Relaxed structures from a DFT study of Ni(Me-amd) adsorbed on Al/Ni-terminated NiAl(110) precovered with 4.9 CN per nm²

They can include metastable forms and reference structures, such as a clean host or a free molecule. Learned potentials proposed many of the starting structures, and made any amorphous part.

A slab (Al56C12H9N10Ni57), relaxed in rev-vdW-DF2 with the first 56 atoms held:
144
Lattice="14.112 0 0 -4.704 11.6418 0 0 0 25" pbc="T T F"
Ni 0 0 6
Ni 7.056 0 6
Al 4.704 0.832 6
Al 11.76 0.832 6
Ni 2.352 1.663 6
Ni 9.408 1.663 6
Al 0 2.495 6
Al 7.056 2.495 6
Ni 4.704 3.326 6
Ni 11.76 3.326 6
Al 2.352 4.158 6
Al 9.408 4.158 6
Ni 0 4.989 6
Ni 7.056 4.989 6
Al -2.352 5.821 6
Al 4.704 5.821 6
Ni 2.352 6.652 6
Ni 9.408 6.652 6
Al 0 7.484 6
Al 7.056 7.484 6
Ni -2.352 8.316 6
Ni 4.704 8.316 6
Al 2.352 9.147 6
Al 9.408 9.147 6
Ni 0 9.979 6
Ni 7.056 9.979 6
Al -2.352 10.81 6
Al 4.704 10.81 6
Ni 3.528 0 8.037
Ni 10.584 0 8.037
Al 1.176 0.832 8.037
Al 8.232 0.832 8.037
Ni 5.88 1.663 8.037
Ni 12.936 1.663 8.037
Al 3.528 2.495 8.037
Al 10.584 2.495 8.037
Ni 1.176 3.326 8.037
Ni 8.232 3.326 8.037
Al -1.176 4.158 8.037
Al 5.88 4.158 8.037
Ni 3.528 4.989 8.037
Ni 10.584 4.989 8.037
Al 1.176 5.821 8.037
Al 8.232 5.821 8.037
Ni -1.176 6.652 8.037
Ni 5.88 6.652 8.037
Al 3.528 7.484 8.037
Al 10.584 7.484 8.037
Ni 1.176 8.316 8.037
Ni 8.232 8.316 8.037
Al -1.176 9.147 8.037
Al 5.88 9.147 8.037
Ni -3.528 9.979 8.037
Ni 3.528 9.979 8.037
Al 1.176 10.81 8.037
Al 8.232 10.81 8.037
Al 11.745 0.837 9.971
Al 0.024 2.522 10.031
Al 2.335 4.165 10.023
Al 9.391 4.17 10.031
Al -2.342 5.824 10.02
Al 4.7 5.818 9.982
Al -0.013 7.484 10.015
Al 7.066 7.528 10.043
Al 9.39 9.143 10.039
Al -2.4 10.809 9.968
Ni 7.062 0.034 10.124
Ni 14.099 0.026 10.11
Al 4.698 0.844 10.063
Al 7.072 2.506 10.052
Ni 4.707 3.311 10.14
Ni 11.765 3.32 10.1
Ni 0.023 5.03 10.148
Ni 7.062 5.024 10.125
Ni 2.353 6.657 10.099
Ni 9.4 6.654 10.127
Ni -2.335 8.326 10.113
Ni 4.709 8.306 10.101
Al 2.366 9.202 10.066
Ni -0.054 9.983 10.051
Ni 7.019 9.988 10.128
Al 4.644 10.816 10.12
Ni 2.345 1.677 10.159
Ni 9.379 1.669 10.19
Ni 10.634 0.042 11.919
Ni 12.929 1.67 11.908
Ni 3.52 4.967 11.89
Ni 10.532 5.042 11.943
Ni 5.859 6.674 11.879
Ni 1.126 8.331 11.906
Ni -1.313 11.558 11.87
Ni 5.985 1.66 12.001
Ni -1.191 6.722 12.043
Ni -3.527 9.949 11.955
Al 10.576 2.6 12.145
Ni 8.267 3.336 12.07
Ni 1.242 3.359 12.082
Al -1.092 4.071 12.085
Al 5.943 4.107 12.102
Al 10.567 7.521 12.115
Al 3.428 7.606 12.12
Ni 8.26 8.313 12.106
Al 8.306 10.718 12.122
Al 1.046 10.775 12.057
Al 1.084 0.96 12.175
Al 3.521 2.484 12.19
Al 8.23 5.93 12.213
Al 5.71 9.262 12.199
Al 1.136 5.978 12.267
Al -1.118 9.081 12.255
Ni 3.362 10.064 12.282
Al 8.351 0.898 12.455
C -1.993 5.67 13.304
C 4.359 6.281 13.287
C 12.12 0.367 13.359
N 5.081 5.286 13.42
C -2.742 11.283 13.375
N 11.464 1.413 13.456
N -1.978 10.324 13.544
C 8.173 4.294 13.631
C 7.246 8.547 13.614
C 1.358 4.303 13.651
N 11.8 4.561 13.725
N 4.468 1.942 13.79
Ni 6.679 0.005 13.987
C 5.311 1.125 14.073
N 6.28 8.901 14.228
N 1.349 5.302 14.309
N 8.146 5.287 14.298
N 3.243 10.116 14.318
H 2.06 8.389 14.45
N 8.739 0.637 14.473
H 9.134 2.667 14.817
C 2.839 8.894 15.037
C 3.891 11.063 15.046
H 3.692 8.207 15.16
C 9.166 1.723 15.365
H 10.2 1.577 15.709
H 2.413 9.132 16.024
H 8.497 1.811 16.236
C 4.404 10.782 16.426
H 4.603 9.714 16.553
H 5.339 11.33 16.595
H 3.684 11.104 17.195

A slab (Al56C12H9N10Ni57), relaxed in rev-vdW-DF2 with the first 56 atoms held:
144
Lattice="14.112 0 0 -4.704 11.6418 0 0 0 25" pbc="T T F"
Ni 0 0 6
Ni 7.056 0 6
Al 4.704 0.832 6
Al 11.76 0.832 6
Ni 2.352 1.663 6
Ni 9.408 1.663 6
Al 0 2.495 6
Al 7.056 2.495 6
Ni 4.704 3.326 6
Ni 11.76 3.326 6
Al 2.352 4.158 6
Al 9.408 4.158 6
Ni 0 4.989 6
Ni 7.056 4.989 6
Al -2.352 5.821 6
Al 4.704 5.821 6
Ni 2.352 6.652 6
Ni 9.408 6.652 6
Al 0 7.484 6
Al 7.056 7.484 6
Ni -2.352 8.316 6
Ni 4.704 8.316 6
Al 2.352 9.147 6
Al 9.408 9.147 6
Ni 0 9.979 6
Ni 7.056 9.979 6
Al -2.352 10.81 6
Al 4.704 10.81 6
Ni 3.528 0 8.037
Ni 10.584 0 8.037
Al 1.176 0.832 8.037
Al 8.232 0.832 8.037
Ni 5.88 1.663 8.037
Ni 12.936 1.663 8.037
Al 3.528 2.495 8.037
Al 10.584 2.495 8.037
Ni 1.176 3.326 8.037
Ni 8.232 3.326 8.037
Al -1.176 4.158 8.037
Al 5.88 4.158 8.037
Ni 3.528 4.989 8.037
Ni 10.584 4.989 8.037
Al 1.176 5.821 8.037
Al 8.232 5.821 8.037
Ni -1.176 6.652 8.037
Ni 5.88 6.652 8.037
Al 3.528 7.484 8.037
Al 10.584 7.484 8.037
Ni 1.176 8.316 8.037
Ni 8.232 8.316 8.037
Al -1.176 9.147 8.037
Al 5.88 9.147 8.037
Ni -3.528 9.979 8.037
Ni 3.528 9.979 8.037
Al 1.176 10.81 8.037
Al 8.232 10.81 8.037
Al 11.751 0.845 9.981
Al 0.024 2.522 10.038
Al 2.334 4.16 10.028
Al 9.387 4.177 10.03
Al -2.346 5.836 9.998
Al 4.702 5.814 9.979
Al -0.009 7.487 10.005
Al 7.06 7.525 10.035
Al 9.38 9.154 10.038
Al -2.395 10.808 9.966
Ni -0.006 0.024 10.117
Ni 7.063 0.028 10.126
Al 4.7 0.839 10.062
Al 7.069 2.501 10.054
Ni 4.703 3.305 10.139
Ni 11.766 3.335 10.1
Ni 0.022 5.023 10.147
Ni 7.06 5.018 10.12
Ni 2.366 6.656 10.09
Ni -2.363 8.328 10.131
Ni 4.709 8.307 10.102
Al 2.368 9.2 10.067
Ni -0.053 9.975 10.051
Ni 7.017 9.989 10.134
Al 4.645 10.815 10.121
Ni 2.347 1.671 10.162
Ni 9.37 1.663 10.179
Ni 9.408 6.676 10.15
Ni 10.629 0.049 11.925
Ni 12.946 1.697 11.931
Ni 3.531 4.958 11.887
Ni 10.611 4.994 11.911
Ni 5.854 6.672 11.876
Ni 1.137 8.314 11.906
Ni -1.303 11.548 11.87
Ni 5.98 1.648 12.005
Ni -1.14 6.673 11.955
Ni -3.535 9.963 11.956
Al 10.572 2.572 12.111
Ni 1.233 3.35 12.097
Ni 8.266 3.331 12.072
Al -1.098 4.105 12.125
Al 5.946 4.098 12.101
Al 3.437 7.602 12.122
Ni 8.228 8.326 12.089
Al 8.298 10.732 12.125
Al 1.05 10.757 12.057
Al 1.093 0.951 12.187
Al 3.52 2.478 12.192
Al 8.224 5.924 12.172
Al 10.522 7.564 12.182
Al -1.112 9.049 12.229
Al 5.711 9.264 12.205
Al 1.177 5.958 12.251
Ni 3.369 10.061 12.285
Al 8.344 0.894 12.459
C 4.364 6.272 13.288
C 12.118 0.386 13.362
N 5.092 5.281 13.421
C 11.462 6.248 13.359
C -2.72 11.269 13.381
N 11.466 1.433 13.487
N -1.982 5.22 13.511
N -1.978 10.289 13.527
C 8.215 4.319 13.615
C 7.241 8.553 13.618
C 1.357 4.302 13.663
N 4.465 1.931 13.79
Ni 1.97 11.633 13.989
C 5.305 1.11 14.075
N 6.281 8.899 14.245
N 1.351 5.298 14.325
N 8.193 5.324 14.265
N 3.244 10.106 14.322
N 8.722 0.634 14.481
H 2.076 8.37 14.451
H 9.05 2.67 14.837
C 2.851 8.88 15.038
C 3.881 11.058 15.053
H 3.71 8.201 15.159
C 9.123 1.725 15.379
H 10.166 1.609 15.709
H 2.424 9.112 16.026
H 8.463 1.783 16.258
C 4.388 10.778 16.436
H 4.636 9.718 16.543
H 5.292 11.367 16.631
H 3.641 11.046 17.199

A slab (Al56C12H9N10Ni57), relaxed in rev-vdW-DF2 with the first 56 atoms held:
144
Lattice="14.112 0 0 -4.704 11.6418 0 0 0 25" pbc="T T F"
Ni 0 0 6
Ni 7.056 0 6
Al 4.704 0.832 6
Al 11.76 0.832 6
Ni 2.352 1.663 6
Ni 9.408 1.663 6
Al 0 2.495 6
Al 7.056 2.495 6
Ni 4.704 3.326 6
Ni 11.76 3.326 6
Al 2.352 4.158 6
Al 9.408 4.158 6
Ni 0 4.989 6
Ni 7.056 4.989 6
Al -2.352 5.821 6
Al 4.704 5.821 6
Ni 2.352 6.652 6
Ni 9.408 6.652 6
Al 0 7.484 6
Al 7.056 7.484 6
Ni -2.352 8.316 6
Ni 4.704 8.316 6
Al 2.352 9.147 6
Al 9.408 9.147 6
Ni 0 9.979 6
Ni 7.056 9.979 6
Al -2.352 10.81 6
Al 4.704 10.81 6
Ni 3.528 0 8.037
Ni 10.584 0 8.037
Al 1.176 0.832 8.037
Al 8.232 0.832 8.037
Ni 5.88 1.663 8.037
Ni 12.936 1.663 8.037
Al 3.528 2.495 8.037
Al 10.584 2.495 8.037
Ni 1.176 3.326 8.037
Ni 8.232 3.326 8.037
Al -1.176 4.158 8.037
Al 5.88 4.158 8.037
Ni 3.528 4.989 8.037
Ni 10.584 4.989 8.037
Al 1.176 5.821 8.037
Al 8.232 5.821 8.037
Ni -1.176 6.652 8.037
Ni 5.88 6.652 8.037
Al 3.528 7.484 8.037
Al 10.584 7.484 8.037
Ni 1.176 8.316 8.037
Ni 8.232 8.316 8.037
Al -1.176 9.147 8.037
Al 5.88 9.147 8.037
Ni -3.528 9.979 8.037
Ni 3.528 9.979 8.037
Al 1.176 10.81 8.037
Al 8.232 10.81 8.037
Al 11.74 0.848 9.969
Al 0.021 2.533 10.029
Al 2.34 4.169 10.038
Al 9.377 4.178 10.029
Al -2.351 5.83 10.027
Al 4.701 5.819 10.012
Al -0.01 7.49 10.018
Al 7.068 7.529 10.036
Al 9.385 9.148 10.033
Ni -0.058 9.985 10.046
Al -2.402 10.816 9.971
Ni 7.056 0.034 10.116
Ni 14.094 0.036 10.106
Al 4.69 0.842 10.054
Al 7.066 2.505 10.053
Ni 4.705 3.311 10.141
Ni 11.758 3.331 10.099
Ni 7.04 5.028 10.139
Ni 2.347 6.639 10.077
Ni 9.381 6.653 10.14
Ni -2.338 8.331 10.113
Ni 4.732 8.326 10.063
Al 2.369 9.196 10.063
Ni 7.015 10 10.128
Al 4.64 10.826 10.123
Ni 2.347 1.688 10.166
Ni 9.372 1.68 10.188
Ni 0.022 5.041 10.155
Ni 10.627 0.068 11.917
Ni 12.924 1.693 11.904
Ni 3.468 5.024 11.944
Ni 5.803 6.826 11.939
Ni 1.137 8.325 11.914
Ni -3.542 9.949 11.949
Ni -1.309 11.559 11.872
Ni 5.964 1.635 11.992
Ni 10.491 5.058 11.95
Ni -1.179 6.733 12.044
Al 3.459 7.567 12.043
Al 1.055 10.758 12.042
Al 10.562 2.618 12.147
Ni 8.254 3.346 12.068
Ni 1.224 3.369 12.089
Al -1.104 4.093 12.084
Al 5.928 4.072 12.096
Al 10.558 7.526 12.111
Ni 8.246 8.345 12.101
Al 8.299 10.745 12.115
Al 1.078 0.965 12.17
Al 3.5 2.51 12.198
Al 8.164 5.97 12.229
Al 5.707 9.306 12.235
Al 1.144 5.99 12.312
Al -1.117 9.087 12.252
Ni 3.367 10.051 12.277
Al 8.332 0.898 12.453
C -2.025 5.69 13.287
C 5.093 5.808 13.271
C 12.117 0.396 13.355
C -2.76 11.277 13.365
N 11.453 1.436 13.458
N -2.001 10.316 13.536
C 8.183 4.313 13.62
C 7.295 8.652 13.64
N 4.388 1.757 13.728
C 1.325 4.288 13.673
N 11.764 4.578 13.702
N 4.804 4.694 13.688
C 5.265 0.987 14.037
Ni 1.981 11.576 13.985
N 1.331 5.281 14.342
N 8.154 5.317 14.272
N 6.352 9.036 14.269
N 3.302 10.082 14.306
H 2.171 8.323 14.444
N 8.716 0.63 14.471
H 8.999 2.673 14.837
C 2.969 8.827 15.002
C 3.919 11.047 15.037
H 3.85 8.163 15.055
C 9.106 1.726 15.37
H 10.158 1.636 15.678
H 2.596 9.014 16.02
H 8.462 1.76 16.262
C 4.452 10.781 16.413
H 4.693 9.721 16.535
H 5.367 11.363 16.576
H 3.725 11.075 17.187

A slab (Al56C12H9N10Ni57), relaxed in rev-vdW-DF2 with the first 56 atoms held:
144
Lattice="14.112 0 0 -4.704 11.6418 0 0 0 25" pbc="T T F"
Ni 0 0 6
Ni 7.056 0 6
Al 4.704 0.832 6
Al 11.76 0.832 6
Ni 2.352 1.663 6
Ni 9.408 1.663 6
Al 0 2.495 6
Al 7.056 2.495 6
Ni 4.704 3.326 6
Ni 11.76 3.326 6
Al 2.352 4.158 6
Al 9.408 4.158 6
Ni 0 4.989 6
Ni 7.056 4.989 6
Al -2.352 5.821 6
Al 4.704 5.821 6
Ni 2.352 6.652 6
Ni 9.408 6.652 6
Al 0 7.484 6
Al 7.056 7.484 6
Ni -2.352 8.316 6
Ni 4.704 8.316 6
Al 2.352 9.147 6
Al 9.408 9.147 6
Ni 0 9.979 6
Ni 7.056 9.979 6
Al -2.352 10.81 6
Al 4.704 10.81 6
Ni 3.528 0 8.037
Ni 10.584 0 8.037
Al 1.176 0.832 8.037
Al 8.232 0.832 8.037
Ni 5.88 1.663 8.037
Ni 12.936 1.663 8.037
Al 3.528 2.495 8.037
Al 10.584 2.495 8.037
Ni 1.176 3.326 8.037
Ni 8.232 3.326 8.037
Al -1.176 4.158 8.037
Al 5.88 4.158 8.037
Ni 3.528 4.989 8.037
Ni 10.584 4.989 8.037
Al 1.176 5.821 8.037
Al 8.232 5.821 8.037
Ni -1.176 6.652 8.037
Ni 5.88 6.652 8.037
Al 3.528 7.484 8.037
Al 10.584 7.484 8.037
Ni 1.176 8.316 8.037
Ni 8.232 8.316 8.037
Al -1.176 9.147 8.037
Al 5.88 9.147 8.037
Ni -3.528 9.979 8.037
Ni 3.528 9.979 8.037
Al 1.176 10.81 8.037
Al 8.232 10.81 8.037
Ni 0.003 0.017 10.04
Al 4.687 0.814 9.991
Al 0.013 2.508 10.032
Al 7.072 2.515 10.033
Al 2.333 4.165 10.035
Al 9.391 4.17 10.033
Al 4.718 5.817 10.024
Al 11.759 5.804 9.984
Al 7.065 7.481 10.025
Al 2.348 9.137 10.031
Ni 7.025 9.974 10.042
Al 4.677 10.818 9.983
Ni 7.052 0.02 10.107
Al 11.753 0.845 10.053
Ni 2.346 1.673 10.134
Ni 4.693 3.301 10.117
Ni 0.007 5.012 10.137
Ni 2.347 6.642 10.137
Ni 9.43 6.663 10.121
Al 0.01 7.511 10.05
Ni -2.35 8.286 10.145
Ni 4.742 8.325 10.11
Al 9.447 9.182 10.078
Ni -0.03 9.97 10.137
Al -2.401 10.787 10.103
Ni 9.409 1.686 10.18
Ni 11.748 3.302 10.168
Ni 7.075 5.025 10.15
Ni 5.861 1.655 11.92
Ni 3.487 5.014 11.946
Ni 10.587 4.973 11.904
Ni -1.201 6.625 11.891
Ni 8.218 8.344 11.933
Ni -1.2 11.641 11.95
Ni 5.807 11.571 11.894
Ni 13.017 1.638 11.993
Ni 5.88 6.735 12.039
Ni 3.544 9.94 11.95
Al 8.186 10.769 12.01
Al 1.157 0.846 12.142
Ni 1.22 3.308 12.08
Ni 8.269 3.364 12.073
Al -1.106 4.072 12.117
Al 5.95 4.06 12.09
Al 3.538 7.506 12.107
Ni 1.247 8.294 12.082
Al 1.258 10.709 12.114
Al 8.141 0.955 12.17
Al 3.489 2.55 12.175
Al 1.179 5.904 12.232
Al 10.492 7.601 12.21
Al 5.971 9.095 12.238
Al -1.278 9.197 12.217
Al 10.546 2.498 12.262
Al 8.2 5.976 12.272
Ni -3.567 10.02 12.363
C 5.048 0.347 13.337
C 5.075 5.686 13.302
C 11.428 6.243 13.335
N -1.956 5.25 13.44
C 4.324 11.276 13.355
N 4.37 1.373 13.492
N 5.091 10.322 13.534
C 0.257 8.438 13.611
C 1.227 4.248 13.66
C 8.375 4.293 13.653
N 4.768 4.575 13.726
C 12.194 1.499 13.804
Ni 13.577 0.303 13.972
N 11.14 2.041 14.08
N 1.213 5.266 14.287
N 8.371 5.282 14.326
N -0.714 8.713 14.253
N -3.766 10.609 14.308
H 2.655 0.172 14.567
C 9.45 9.865 15.12
C -2.641 11.094 15.141
H 9.129 7.761 15.325
N 8.347 10.526 15.259
H -1.98 10.271 15.447
H -3.279 8.274 15.504
H 6.83 9.087 15.576
C 9.794 8.548 15.723
C 7.209 10.027 16.011
H 6.407 10.773 15.989
H -3.031 11.607 16.038
H 9.643 8.57 16.815
H 7.491 9.835 17.059
